Relaxed surfaces of TiSc5Zr2N8 (R-3m)

Miller indices refer to the conventional cell with roughly a = 3.2 Å, c = 62.2 Å. A slab's termination, or an adsorbate's site, needn't be the most stable one. Unless it was free, the lattice is the bulk crystal's, which may come from another functional.

A (1 0 -1 16) slab (40 N, 25 Sc, 5 Ti and 10 Zr atoms), relaxed in r2SCAN:
80
Lattice="3.1681 0 0 0 25.3876 0 0 0 24.111" pbc="T T F"
N 1.584 1.55 7.504
N 1.584 4.723 7.478
N 1.584 7.997 7.492
Zr 0 3.106 7.574
Sc 0 6.361 7.558
Zr 0 9.577 7.61
N 1.584 11.169 7.551
Sc 0 12.869 7.623
N 1.584 14.417 7.61
N 1.584 23.713 7.614
Sc 0 25.25 7.616
Sc 0 16.026 7.699
N 1.584 17.657 7.726
Sc 0 22.135 7.731
N 1.584 20.548 7.786
Ti 0 19.118 7.93
N 0 3.11 9.685
N 0 6.365 9.698
N 0 9.55 9.721
Sc 1.584 1.483 9.798
Zr 1.584 4.759 9.783
Sc 1.584 7.929 9.803
Zr 1.584 11.199 9.847
N 0 12.794 9.777
Sc 1.584 14.392 9.85
N 0 15.975 9.842
N 0 25.324 9.754
Sc 1.584 17.526 9.931
N 0 19.15 9.868
N 0 22.145 9.881
Sc 1.584 23.726 9.857
Ti 1.584 20.695 9.953
N 1.584 1.524 11.985
Sc 0 3.107 12
N 1.584 4.689 12.029
Zr 0 6.31 12.01
N 1.584 7.948 12.029
N 1.584 20.72 12.047
Sc 0 25.312 12.02
Sc 0 9.531 12.056
N 1.584 11.114 12.082
Zr 0 12.752 12.101
N 1.584 14.373 12.082
Sc 0 15.955 12.111
N 1.584 17.538 12.126
Sc 0 19.137 12.091
Ti 0 22.225 12.056
N 1.584 23.729 12.064
Sc 1.584 1.536 14.18
N 0 22.304 14.23
Ti 1.584 23.754 14.158
N 0 25.299 14.243
N 0 3.087 14.269
Sc 1.584 4.67 14.261
N 0 6.268 14.334
Zr 1.584 7.863 14.264
Sc 1.584 11.133 14.308
Zr 1.584 14.303 14.328
Sc 1.584 17.579 14.313
Sc 1.584 20.724 14.254
N 0 9.512 14.39
N 0 12.697 14.413
N 0 15.952 14.426
N 0 19.126 14.357
Ti 0 25.331 16.181
N 1.584 23.902 16.325
N 1.584 1.405 16.385
Sc 0 3.036 16.412
Sc 0 22.314 16.38
N 1.584 4.645 16.501
Sc 0 6.193 16.488
Zr 0 9.485 16.501
Zr 0 15.956 16.537
Sc 0 19.199 16.495
N 1.584 20.736 16.497
N 1.584 7.893 16.56
N 1.584 11.065 16.619
Sc 0 12.701 16.553
N 1.584 14.339 16.633
N 1.584 17.512 16.607
